Relaxed structures from a DFT study of interstitial H in amorphous In-Ga-Zn oxide (In:Ga:Zn = 5:1:3)

They can include metastable forms and reference structures, such as a clean host or a free molecule. Learned potentials proposed many of the starting structures, and made any amorphous part.

A periodic cell (Ga8HIn40O96Zn24, charge -1), relaxed in r2SCAN:
169
Lattice="12.8931 0 0 0 12.8931 0 0 0 12.8931" pbc="T T T"
O 7.537 2.987 0.137
O 4.159 10.05 0.165
O 7.333 10.61 0.336
Zn 9.183 1.886 0.364
O 5.834 7.928 0.402
In 6.147 1.319 0.454
O 12.045 8.398 0.5
In 1.511 4.764 0.686
O 4.3 2.503 0.835
O 12.328 2.943 0.986
O 9.087 8.415 1.007
O 3.341 5.803 1.052
In 3.81 7.869 1.173
O 8.233 0.573 1.408
Zn 0.59 7.669 1.425
O 1.22 0.745 1.466
O 6.172 5.352 1.617
O 9.552 5.565 1.575
O 12.724 5.774 1.59
Zn 0.989 11.654 1.588
Zn 7.176 8.906 1.663
In 10.822 9.723 1.742
Zn 4.509 11.194 1.704
In 7.914 4.166 1.887
O 5.457 12.845 1.898
Zn 2.864 1.729 1.952
O 9.627 2.849 2.059
Ga 12.6 1.597 2.232
In 4.447 4.222 2.196
In 11.193 4.316 2.243
In 7.49 11.676 2.217
O 2.334 3.613 2.308
Ga 9.352 7.158 2.393
O 2.036 8.097 2.506
O 5.979 10.201 2.642
O 12.586 10.665 2.622
O 2.714 11.21 2.578
O 11.303 0.41 2.733
O 9.305 10.676 2.871
O 6.215 2.878 2.992
O 4.653 7.842 3.109
O 7.799 7.778 3.211
In 9.267 1.141 3.338
O 10.699 8.023 3.312
In 6.192 6.485 3.483
Zn 5.669 1.007 3.575
O 12.581 2.83 3.622
O 3.668 1.383 3.744
In 1.465 9.79 3.739
Zn 1.259 4.014 3.824
O 7.765 5.065 3.87
O 7.357 0.087 3.984
O 10.951 5.168 4.139
O 4.49 5.306 4.158
In 2.906 6.987 4.202
In 11.655 11.9 4.34
In 2.999 12.362 4.334
Zn 9.349 9.329 4.406
O 1.187 5.779 4.518
In 12.174 6.776 4.496
In 5.205 9.523 4.477
O 0.335 8.509 4.817
O 9.012 2.585 4.921
In 7.03 3.29 4.92
O 3.123 9.073 4.94
O 1.073 11.587 4.904
O 4.661 11.436 5.148
O 9.784 12.857 5.051
O 7.445 9.987 5.201
O 10.822 10.262 5.348
Zn 10.323 3.93 5.445
Zn 8.432 5.964 5.411
Zn 12.871 2.318 5.566
O 1.69 3.203 5.599
In 3.609 2.318 5.741
O 5.934 7.721 5.663
In 7.978 11.923 5.701
O 12.228 0.527 5.898
O 5.725 1.928 5.893
O 8.868 7.741 6.018
O 2.942 0.407 6.269
O 6.836 4.873 6.336
O 3.065 6.677 6.355
Zn 1.989 4.98 6.545
In 5.001 5.913 6.453
Ga 7.33 8.674 6.492
In 12.212 9.232 6.479
O 11.837 7.04 6.602
In 10.257 1.106 6.766
O 11.455 2.981 6.776
O 9.507 5.069 6.825
Zn 2.874 8.599 6.82
O 3.882 4.033 6.905
In 0.994 12.537 6.892
In 4.324 11.808 7.228
O 6.496 12.145 7.219
O 12.565 11.041 7.64
O 9.16 11.901 7.555
O 8.544 2.051 7.703
In 9.973 7.046 7.716
O 1.147 8.681 7.711
O 4.286 9.683 7.677
In 6.433 1.321 7.871
Zn 11.872 4.234 8.147
In 7.966 4.317 8.06
O 0.838 5.102 8.148
O 7.419 9.248 8.214
O 10.933 8.858 8.341
O 2.349 11.667 8.345
O 1.117 1.196 8.382
In 0.052 7.044 8.488
Ga 4.586 4.033 8.624
O 5.187 5.789 8.557
In 10.675 10.931 8.587
O 4.622 0.491 8.733
O 6.248 3.25 8.842
O 10.95 0.743 8.93
In 7.541 11.286 8.95
O 8.367 6.352 9.003
O 11.217 5.823 9.065
In 1.052 10.218 9.184
Zn 2.752 0.623 9.29
Ga 12.599 1.429 9.421
Ga 4.458 9.619 9.469
Zn 7.244 7.845 9.599
O 7.32 0.412 9.693
In 9.083 1.494 9.747
O 3.24 3.385 9.656
O 12.496 3.237 9.866
O 8.72 3.609 10.019
In 1.483 4.471 10.127
O 2.569 6.369 10.094
O 5.682 10.896 10.161
Zn 4.488 6.393 10.252
O 5.296 8.176 10.309
O 0.323 8.275 10.284
O 12.147 10.814 10.314
O 9.379 11.412 10.308
O 2.812 9.794 10.374
Zn 5.439 0.163 10.595
In 9.701 5.474 10.583
In 6.88 3.805 11.14
O 7.876 8.899 11.141
O 3.086 0.768 11.207
O 12.726 0.832 11.268
O 5.678 2.078 11.333
Ga 1.565 7.305 11.267
In 11.589 9.064 11.437
In 11.093 12.324 11.416
O 5.092 4.923 11.462
O 10.457 7.308 11.461
O 10.131 1.371 11.671
In 3.742 2.795 11.652
O 0.584 5.846 11.846
O 7.819 5.781 11.774
In 11.897 2.844 11.879
In 5.985 9.602 11.933
O 1.72 3.394 12
Zn 8.783 10.467 11.98
O 10.801 4.55 12.099
Zn 1.538 0.349 12.183
Ga 2.554 10.08 12.172
H 5.872 12.633 12.205
Zn 8.653 7.495 12.285
O 1.322 11.326 12.599
Zn 6.058 6.099 12.709
Zn 11.662 6.233 12.707
O 2.123 8.302 12.691
O 10.636 10.698 12.674

A periodic cell (Ga8HIn40O96Zn24, charge -1), relaxed in HSE06:
169
Lattice="12.8931 0 0 0 12.8931 0 0 0 12.8931" pbc="T T T"
O 7.521 2.977 0.155
O 4.17 10.062 0.161
O 7.327 10.604 0.349
Zn 9.168 1.871 0.38
O 5.822 7.935 0.409
In 6.13 1.324 0.45
O 12.073 8.46 0.529
In 1.549 4.778 0.672
O 4.295 2.498 0.826
O 12.264 2.907 0.964
O 9.108 8.417 1.015
O 3.352 5.813 1.057
In 3.805 7.872 1.175
O 8.244 0.567 1.443
Zn 0.583 7.64 1.431
O 1.21 0.75 1.466
O 12.728 5.745 1.538
O 6.177 5.333 1.606
O 9.554 5.556 1.601
Zn 1.004 11.653 1.604
Zn 7.182 8.919 1.668
Zn 4.513 11.191 1.718
In 10.829 9.74 1.754
In 7.92 4.163 1.9
O 5.465 12.85 1.893
Zn 2.86 1.736 1.969
O 9.617 2.853 2.067
Ga 12.586 1.591 2.222
In 4.453 4.219 2.182
In 11.193 4.306 2.244
In 7.487 11.682 2.227
O 2.349 3.627 2.3
Ga 9.354 7.162 2.395
O 2.032 8.107 2.501
O 12.583 10.688 2.644
O 2.718 11.207 2.604
O 5.982 10.212 2.668
O 11.296 0.422 2.773
O 9.299 10.671 2.856
O 6.185 2.888 3.002
O 4.647 7.849 3.103
O 7.782 7.758 3.189
O 10.691 8.018 3.326
In 9.258 1.147 3.355
In 6.177 6.481 3.44
Zn 5.67 1.008 3.57
O 12.603 2.829 3.598
In 1.455 9.785 3.748
O 3.652 1.355 3.759
Zn 1.27 4.022 3.82
O 7.736 5.072 3.868
O 7.361 0.077 3.994
O 10.99 5.147 4.135
O 4.489 5.327 4.136
In 2.905 6.989 4.192
Zn 9.364 9.351 4.406
In 11.662 11.92 4.361
In 2.999 12.344 4.359
O 1.184 5.802 4.473
In 12.171 6.771 4.509
In 5.192 9.51 4.478
O 0.309 8.515 4.809
O 8.972 2.61 4.89
In 7.004 3.301 4.915
O 3.11 9.056 4.935
O 1.083 11.576 4.923
O 9.785 12.89 5.083
O 7.481 10.002 5.209
O 4.642 11.403 5.171
O 10.839 10.282 5.346
Zn 10.292 3.933 5.442
Zn 8.374 5.975 5.421
Zn 12.861 2.327 5.544
O 1.692 3.208 5.596
In 3.596 2.301 5.746
O 5.925 7.751 5.676
In 7.994 11.933 5.709
O 12.244 0.526 5.909
O 5.712 1.937 5.89
O 8.85 7.736 6.032
O 2.942 0.399 6.283
O 6.811 4.873 6.332
O 3.066 6.666 6.338
In 4.995 5.92 6.437
Ga 7.332 8.695 6.491
In 12.209 9.231 6.473
Zn 2.006 4.967 6.57
O 11.833 7.033 6.597
In 10.281 1.106 6.795
O 11.448 2.988 6.765
O 9.468 5.067 6.815
Zn 2.871 8.59 6.823
O 3.88 4.022 6.893
In 0.991 12.522 6.903
In 4.329 11.801 7.233
O 6.508 12.157 7.211
O 12.554 11.029 7.649
O 9.172 11.875 7.565
O 8.551 2.047 7.696
In 9.968 7.023 7.693
O 1.132 8.669 7.712
O 4.269 9.694 7.699
In 6.435 1.321 7.853
In 7.943 4.323 8.057
Zn 11.898 4.219 8.158
O 0.84 5.121 8.171
O 7.417 9.27 8.212
O 10.93 8.833 8.309
O 2.336 11.648 8.341
O 1.11 1.164 8.396
O 5.183 5.782 8.529
In 0.021 7.05 8.489
Ga 4.591 4.028 8.607
In 10.665 10.881 8.588
O 4.632 0.473 8.726
O 6.244 3.239 8.808
O 10.939 0.785 8.936
In 7.546 11.299 8.937
O 11.201 5.816 9.047
O 8.368 6.359 8.999
In 1.045 10.205 9.176
Zn 2.756 0.581 9.291
Ga 12.602 1.425 9.431
Ga 4.46 9.632 9.485
Zn 7.259 7.875 9.596
O 7.337 0.417 9.672
In 9.072 1.522 9.735
O 3.254 3.409 9.663
O 12.523 3.229 9.883
O 8.688 3.621 10.013
In 1.504 4.485 10.139
O 2.588 6.372 10.096
Zn 4.506 6.395 10.228
O 5.7 10.893 10.173
O 5.3 8.189 10.311
O 0.324 8.271 10.284
O 12.137 10.793 10.313
O 9.378 11.388 10.299
O 2.807 9.807 10.375
Zn 5.487 0.176 10.582
In 9.688 5.489 10.565
O 3.05 0.767 11.208
In 6.884 3.813 11.167
O 7.879 8.887 11.163
O 12.691 0.815 11.268
O 5.673 2.097 11.326
Ga 1.586 7.317 11.25
O 5.136 4.954 11.448
In 11.063 12.313 11.386
O 10.5 7.307 11.469
In 11.622 9.07 11.477
In 3.733 2.76 11.638
O 10.101 1.361 11.662
O 7.854 5.783 11.786
O 0.617 5.854 11.829
In 11.848 2.819 11.865
In 5.991 9.596 11.94
O 1.756 3.421 12.004
O 10.791 4.538 12.045
Zn 8.784 10.457 11.994
Zn 1.508 0.337 12.191
Ga 2.566 10.082 12.175
H 5.928 12.658 12.213
Zn 8.695 7.496 12.292
O 1.336 11.317 12.618
Zn 6.088 6.115 12.709
Zn 11.692 6.181 12.658
O 2.149 8.301 12.678
O 10.636 10.71 12.67

A periodic cell (Ga8In40O96Zn24), relaxed in r2SCAN:
168
Lattice="12.8931 0 0 0 12.8931 0 0 0 12.8931" pbc="T T T"
O 7.619 3.104 0.138
O 4.147 10.056 0.158
O 7.282 10.748 0.246
Zn 9.231 1.939 0.364
O 5.826 7.915 0.39
O 12.027 8.413 0.506
In 1.493 4.751 0.669
In 6.217 1.631 0.85
O 4.267 2.607 0.881
O 12.359 2.975 0.977
O 3.324 5.832 1.008
O 9.03 8.473 0.992
In 3.799 7.891 1.173
O 8.232 0.657 1.425
Zn 0.583 7.685 1.422
O 1.229 0.771 1.481
O 6.174 5.375 1.638
O 9.612 5.636 1.562
O 12.733 5.793 1.589
Zn 0.983 11.687 1.578
Zn 7.148 8.907 1.668
In 10.822 9.765 1.729
Zn 4.5 11.209 1.694
O 5.474 12.855 1.834
In 7.987 4.281 1.873
Zn 2.837 1.785 1.979
O 9.652 2.902 2.065
Ga 12.604 1.623 2.23
In 4.392 4.326 2.191
In 7.497 11.706 2.165
O 2.305 3.664 2.334
In 11.23 4.342 2.264
Ga 9.363 7.223 2.376
O 2.03 8.107 2.515
O 5.986 10.217 2.609
O 12.583 10.693 2.611
O 2.708 11.217 2.562
O 11.301 0.438 2.721
O 6.288 2.784 2.888
O 9.292 10.704 2.851
O 4.647 7.863 3.113
O 7.806 7.789 3.219
In 9.28 1.174 3.337
O 10.702 8.075 3.303
In 6.19 6.515 3.513
O 12.57 2.861 3.622
Zn 5.638 0.899 3.696
O 3.678 1.391 3.735
In 1.454 9.803 3.73
Zn 1.231 4.064 3.844
O 7.751 5.07 3.876
O 7.364 0.061 3.972
O 10.947 5.203 4.15
O 4.491 5.31 4.158
In 2.904 7.024 4.228
In 11.65 11.917 4.331
In 2.948 12.384 4.308
Zn 9.339 9.346 4.392
In 12.167 6.811 4.506
In 5.207 9.559 4.461
O 1.185 5.818 4.559
O 0.331 8.537 4.829
O 9.025 2.6 4.925
In 7.037 3.28 4.86
O 1.046 11.595 4.894
O 3.129 9.111 4.952
O 9.786 12.876 5.044
O 4.664 11.501 5.082
O 7.415 9.982 5.193
O 10.8 10.281 5.344
Zn 8.416 5.961 5.431
Zn 10.332 3.957 5.456
Zn 12.875 2.342 5.572
O 1.688 3.236 5.605
In 3.592 2.335 5.738
O 5.932 7.704 5.66
In 8.004 11.905 5.688
O 5.72 1.921 5.817
O 12.224 0.552 5.883
O 8.851 7.742 6.033
O 2.91 0.423 6.236
O 6.821 4.818 6.341
O 3.088 6.695 6.375
In 5.011 5.903 6.481
Ga 7.315 8.677 6.495
In 12.193 9.252 6.486
Zn 1.985 5.011 6.559
O 11.828 7.059 6.612
In 10.259 1.135 6.751
O 11.461 3.006 6.785
O 9.491 5.073 6.836
Zn 2.878 8.625 6.835
O 3.89 4.026 6.93
In 0.974 12.548 6.884
In 4.309 11.834 7.176
O 6.488 12.146 7.191
O 12.552 11.058 7.639
O 9.146 11.906 7.551
O 8.533 2.05 7.699
In 9.966 7.05 7.725
O 1.144 8.693 7.713
O 4.294 9.729 7.684
In 6.453 1.323 7.804
In 7.959 4.306 8.073
Zn 11.886 4.248 8.166
O 0.86 5.123 8.181
O 7.381 9.272 8.218
O 2.344 11.692 8.33
O 1.104 1.23 8.353
O 10.918 8.873 8.352
In 0.038 7.057 8.496
O 4.594 0.573 8.619
Ga 4.591 4.007 8.648
O 5.217 5.755 8.587
In 10.667 10.95 8.593
O 10.951 0.759 8.907
O 6.241 3.199 8.921
In 7.526 11.302 8.938
O 8.354 6.353 9.004
O 11.205 5.829 9.071
Zn 2.74 0.675 9.239
In 1.048 10.234 9.176
Ga 12.593 1.446 9.408
Ga 4.441 9.685 9.482
Zn 7.251 7.857 9.597
O 7.281 0.416 9.674
In 9.082 1.449 9.745
O 3.271 3.318 9.686
O 12.514 3.249 9.872
O 8.721 3.58 10.023
In 1.521 4.449 10.144
O 2.627 6.329 10.172
O 5.625 11.011 10.225
Zn 4.539 6.389 10.275
O 5.289 8.219 10.294
O 0.335 8.259 10.291
O 12.149 10.809 10.316
O 9.382 11.488 10.297
O 2.796 9.819 10.373
Zn 5.363 0.213 10.466
In 9.68 5.473 10.591
In 6.886 3.697 11.13
O 7.871 8.945 11.122
O 3.164 0.715 11.164
O 12.752 0.84 11.25
Ga 1.566 7.281 11.28
In 11.591 9.057 11.432
In 11.124 12.331 11.426
O 5.122 4.807 11.467
O 10.447 7.31 11.467
O 5.75 1.802 11.591
O 10.15 1.375 11.672
In 3.8 2.744 11.682
O 0.572 5.82 11.84
O 7.807 5.811 11.762
In 11.902 2.855 11.874
In 5.976 9.593 11.935
O 1.765 3.358 12.008
Zn 8.772 10.521 11.954
Zn 1.574 0.346 12.125
O 10.78 4.544 12.102
Ga 2.535 10.083 12.172
Zn 8.64 7.525 12.268
O 1.321 11.352 12.592
Zn 6.073 6.065 12.704
Zn 11.643 6.227 12.714
O 2.101 8.312 12.696
O 10.623 10.709 12.659

A periodic cell (Ga8HIn40O96Zn24, charge +1), relaxed in r2SCAN:
169
Lattice="12.8931 0 0 0 12.8931 0 0 0 12.8931" pbc="T T T"
O 7.576 3.097 0.101
O 7.306 10.759 0.213
Zn 9.176 1.926 0.335
O 5.661 8.009 0.3
O 11.946 8.352 0.572
In 1.417 4.649 0.828
In 6.196 1.626 0.941
O 4.233 2.571 0.884
O 8.971 8.506 0.9
O 12.416 3.052 0.967
O 3.319 5.674 1.025
In 3.748 7.691 1.23
O 8.222 0.654 1.423
O 1.199 0.764 1.465
O 9.695 5.681 1.48
Zn 0.477 7.436 1.458
Zn 0.975 11.624 1.538
O 6.173 5.485 1.607
Zn 7.062 8.877 1.592
Zn 4.491 11.236 1.628
In 10.817 9.79 1.72
In 7.957 4.33 1.813
O 5.488 12.856 1.941
Zn 2.855 1.734 2.02
O 9.63 2.924 2.009
In 7.504 11.672 2.135
Ga 12.583 1.659 2.22
In 4.453 4.281 2.232
O 12.795 5.675 2.264
Ga 9.341 7.279 2.271
O 2.319 3.582 2.418
In 11.167 4.32 2.395
O 1.98 7.975 2.492
O 5.937 10.199 2.536
O 2.694 11.163 2.511
O 12.579 10.683 2.6
O 11.31 0.441 2.684
O 6.282 2.944 2.772
O 9.306 10.693 2.862
O 4.638 7.828 3.131
O 7.786 7.797 3.13
In 9.282 1.153 3.306
O 10.69 8.046 3.259
O 12.486 2.877 3.641
In 6.216 6.512 3.588
O 3.656 1.304 3.74
In 1.449 9.734 3.65
O 7.78 5.087 3.844
Zn 1.199 4.067 3.865
Zn 5.57 0.491 3.96
O 7.433 12.875 3.96
O 4.504 5.278 4.183
O 10.731 5.23 4.286
In 2.914 7.011 4.276
In 11.684 11.902 4.31
In 2.872 12.324 4.286
In 12.24 6.696 4.411
Zn 9.421 9.289 4.374
In 5.221 9.575 4.417
O 1.26 5.751 4.75
O 8.948 2.573 4.831
In 6.983 3.274 4.77
O 0.372 8.451 4.766
O 3.15 9.161 4.923
O 1.03 11.516 4.89
Zn 8.966 6.001 5.035
O 4.731 11.61 4.958
O 9.85 12.874 5.014
O 7.365 9.944 5.141
O 10.849 10.261 5.334
Zn 10.261 3.781 5.548
Zn 12.866 2.305 5.585
O 1.666 3.161 5.596
O 5.962 7.626 5.628
In 8.115 11.811 5.634
O 5.7 1.812 5.723
In 3.574 2.304 5.688
O 12.266 0.505 5.898
O 8.958 7.763 5.886
O 2.926 0.376 6.232
O 6.674 4.596 6.358
O 3.15 6.724 6.413
Ga 7.365 8.59 6.397
In 12.259 9.187 6.421
Zn 1.979 5.005 6.54
In 5.018 5.838 6.478
O 11.87 7.003 6.554
In 10.318 0.981 6.807
O 11.46 2.929 6.83
O 9.448 5.08 6.773
Zn 2.906 8.644 6.814
O 3.829 3.962 6.941
In 1.005 12.519 6.9
In 4.379 11.866 7.124
O 6.57 12.141 7.126
O 9.254 11.862 7.497
O 8.612 2.05 7.64
In 9.977 7.022 7.634
O 4.342 9.776 7.583
O 12.591 11.005 7.611
In 6.55 1.321 7.694
O 1.178 8.665 7.725
In 7.921 4.36 8.003
Zn 11.881 4.246 8.141
O 7.486 9.226 8.108
O 0.866 5.118 8.172
O 11.017 8.773 8.323
O 2.387 11.718 8.338
O 1.13 1.238 8.381
In 0.013 7.072 8.515
O 4.68 0.571 8.617
Ga 4.619 3.899 8.612
O 5.157 5.674 8.612
In 10.716 10.823 8.568
O 6.277 3.134 8.92
O 8.337 6.384 8.934
In 7.607 11.252 8.863
O 10.978 0.714 8.965
O 11.199 5.819 9.031
Zn 2.829 0.731 9.148
In 1.08 10.235 9.158
Ga 12.61 1.443 9.422
Ga 4.466 9.721 9.388
Zn 7.199 7.872 9.52
O 7.432 0.406 9.582
In 9.13 1.57 9.697
O 3.318 3.134 9.668
O 12.511 3.249 9.869
O 8.715 3.65 9.974
In 1.581 4.291 9.991
O 5.711 11.036 10.066
Zn 4.431 6.411 10.22
O 5.252 8.216 10.183
O 9.406 11.341 10.241
O 2.833 9.854 10.284
O 12.178 10.784 10.293
Zn 5.653 0.246 10.362
O 2.517 6.167 10.395
O 0.369 8.183 10.379
In 9.658 5.535 10.519
In 6.885 3.707 11.103
O 7.783 8.97 11.056
O 2.956 0.744 11.269
O 12.681 0.875 11.271
In 11.065 12.327 11.328
O 10.373 7.39 11.398
O 5.097 4.781 11.454
Ga 1.556 7.263 11.473
In 11.637 9.063 11.468
H 3.555 0.056 11.603
O 10.113 1.406 11.643
O 5.68 1.739 11.601
In 3.839 2.915 11.745
O 7.76 5.82 11.725
In 11.839 2.894 11.877
In 5.938 9.697 11.864
Zn 8.795 10.451 11.949
O 1.752 3.483 11.964
O 10.815 4.639 12.017
Ga 2.634 10.188 12.088
Zn 8.552 7.562 12.176
Zn 1.337 0.399 12.312
O 1.296 11.337 12.549
O 0.521 6.213 12.591
O 2.411 8.422 12.633
O 10.652 10.723 12.637
Zn 6.03 6.119 12.667
O 4.265 10.728 12.677
Zn 11.364 6.337 12.816

A periodic cell (Ga8HIn40O96Zn24, charge +1), relaxed in HSE06:
169
Lattice="12.8931 0 0 0 12.8931 0 0 0 12.8931" pbc="T T T"
O 7.566 3.1 0.12
O 7.306 10.74 0.233
Zn 9.16 1.918 0.347
O 5.66 8.01 0.302
O 11.963 8.372 0.572
In 1.437 4.661 0.823
O 4.238 2.585 0.885
O 12.383 3.03 0.945
O 8.99 8.5 0.891
In 6.188 1.642 0.96
O 3.325 5.689 1.036
In 3.75 7.697 1.23
O 8.213 0.657 1.446
O 1.192 0.772 1.47
O 9.68 5.661 1.502
Zn 0.477 7.429 1.468
O 6.182 5.476 1.61
Zn 7.074 8.892 1.59
Zn 4.501 11.242 1.631
Zn 0.994 11.63 1.556
In 10.829 9.793 1.718
In 7.959 4.32 1.841
O 5.492 12.869 1.945
Zn 2.855 1.748 2.032
O 9.631 2.922 2.018
In 7.507 11.677 2.143
Ga 12.568 1.658 2.209
In 4.457 4.295 2.225
O 12.796 5.653 2.239
Ga 9.348 7.277 2.255
O 2.328 3.599 2.41
In 11.164 4.318 2.397
O 1.984 7.983 2.497
O 2.699 11.159 2.535
O 5.946 10.212 2.552
O 12.58 10.691 2.608
O 11.303 0.449 2.716
O 6.269 2.953 2.784
O 9.307 10.684 2.838
O 4.641 7.839 3.122
O 7.789 7.786 3.11
O 10.691 8.039 3.249
In 9.276 1.155 3.32
O 12.49 2.879 3.624
In 6.215 6.523 3.57
In 1.444 9.73 3.661
O 3.634 1.285 3.757
Zn 1.202 4.068 3.86
O 7.757 5.093 3.855
Zn 5.572 0.481 3.971
O 7.439 12.861 3.968
O 4.505 5.305 4.163
O 10.742 5.227 4.29
In 2.924 7.013 4.266
In 11.682 11.909 4.32
In 2.874 12.309 4.305
In 12.241 6.69 4.425
Zn 9.432 9.293 4.359
In 5.22 9.573 4.413
O 1.263 5.762 4.735
O 8.919 2.588 4.807
In 6.965 3.281 4.774
O 0.345 8.458 4.759
O 3.149 9.15 4.917
O 1.036 11.513 4.897
Zn 8.967 6.005 5.023
O 4.724 11.595 4.973
O 9.845 12.889 5.038
O 7.376 9.955 5.145
O 10.858 10.268 5.322
Zn 12.853 2.305 5.57
O 1.664 3.156 5.588
Zn 10.234 3.775 5.557
O 5.966 7.635 5.622
In 8.12 11.815 5.644
O 5.69 1.814 5.725
In 3.559 2.283 5.698
O 12.272 0.498 5.906
O 8.956 7.762 5.89
O 2.924 0.361 6.247
O 6.653 4.587 6.362
O 3.159 6.719 6.394
Ga 7.371 8.598 6.389
In 12.247 9.184 6.417
Zn 1.983 5.003 6.535
In 5.018 5.841 6.462
O 11.87 7.001 6.553
In 10.332 0.968 6.828
O 11.453 2.928 6.825
O 9.417 5.078 6.769
Zn 2.903 8.639 6.812
O 3.829 3.95 6.925
In 0.996 12.502 6.905
In 4.387 11.863 7.125
O 6.576 12.153 7.126
O 9.26 11.839 7.504
O 8.614 2.031 7.634
In 9.976 7.004 7.618
O 4.322 9.792 7.601
O 12.577 10.99 7.615
In 6.551 1.323 7.688
O 1.165 8.656 7.727
In 7.898 4.376 8.004
O 7.476 9.242 8.097
Zn 11.909 4.231 8.151
O 0.874 5.128 8.187
O 11.005 8.758 8.295
O 2.365 11.699 8.333
O 1.119 1.204 8.395
In 12.892 7.071 8.511
O 4.679 0.555 8.615
Ga 4.623 3.897 8.592
O 5.152 5.671 8.587
In 10.707 10.789 8.571
O 6.276 3.129 8.902
O 8.341 6.388 8.928
In 7.605 11.26 8.855
O 10.968 0.746 8.972
O 11.191 5.812 9.014
Zn 2.818 0.676 9.153
In 1.071 10.221 9.151
Ga 12.611 1.439 9.437
Ga 4.464 9.731 9.401
Zn 7.206 7.895 9.513
O 7.439 0.407 9.576
In 9.117 1.584 9.688
O 3.331 3.169 9.676
O 12.541 3.241 9.891
O 8.693 3.654 9.966
In 1.599 4.303 10.002
O 5.723 11.03 10.074
Zn 4.434 6.411 10.198
O 5.248 8.224 10.185
O 9.407 11.33 10.236
O 2.824 9.871 10.286
O 12.172 10.766 10.29
Zn 5.663 0.263 10.357
O 2.522 6.174 10.398
O 0.363 8.171 10.377
In 9.653 5.542 10.503
In 6.894 3.715 11.122
O 7.781 8.966 11.065
O 2.946 0.749 11.268
O 12.655 0.859 11.275
In 11.047 12.318 11.309
O 10.397 7.393 11.386
O 5.12 4.787 11.452
Ga 1.567 7.274 11.468
In 11.653 9.066 11.484
H 3.545 0.073 11.609
O 10.092 1.404 11.637
O 5.683 1.755 11.606
In 3.858 2.934 11.742
O 7.776 5.822 11.714
In 11.799 2.882 11.869
In 5.944 9.691 11.869
O 1.795 3.517 11.971
O 10.817 4.643 11.978
Zn 8.795 10.444 11.96
Ga 2.643 10.191 12.091
Zn 8.578 7.561 12.166
Zn 1.324 0.395 12.313
O 0.542 6.224 12.591
O 2.426 8.425 12.629
O 10.658 10.727 12.63
O 1.316 11.339 12.567
Zn 6.056 6.122 12.677
O 4.276 10.712 12.684
Zn 11.405 6.327 12.769
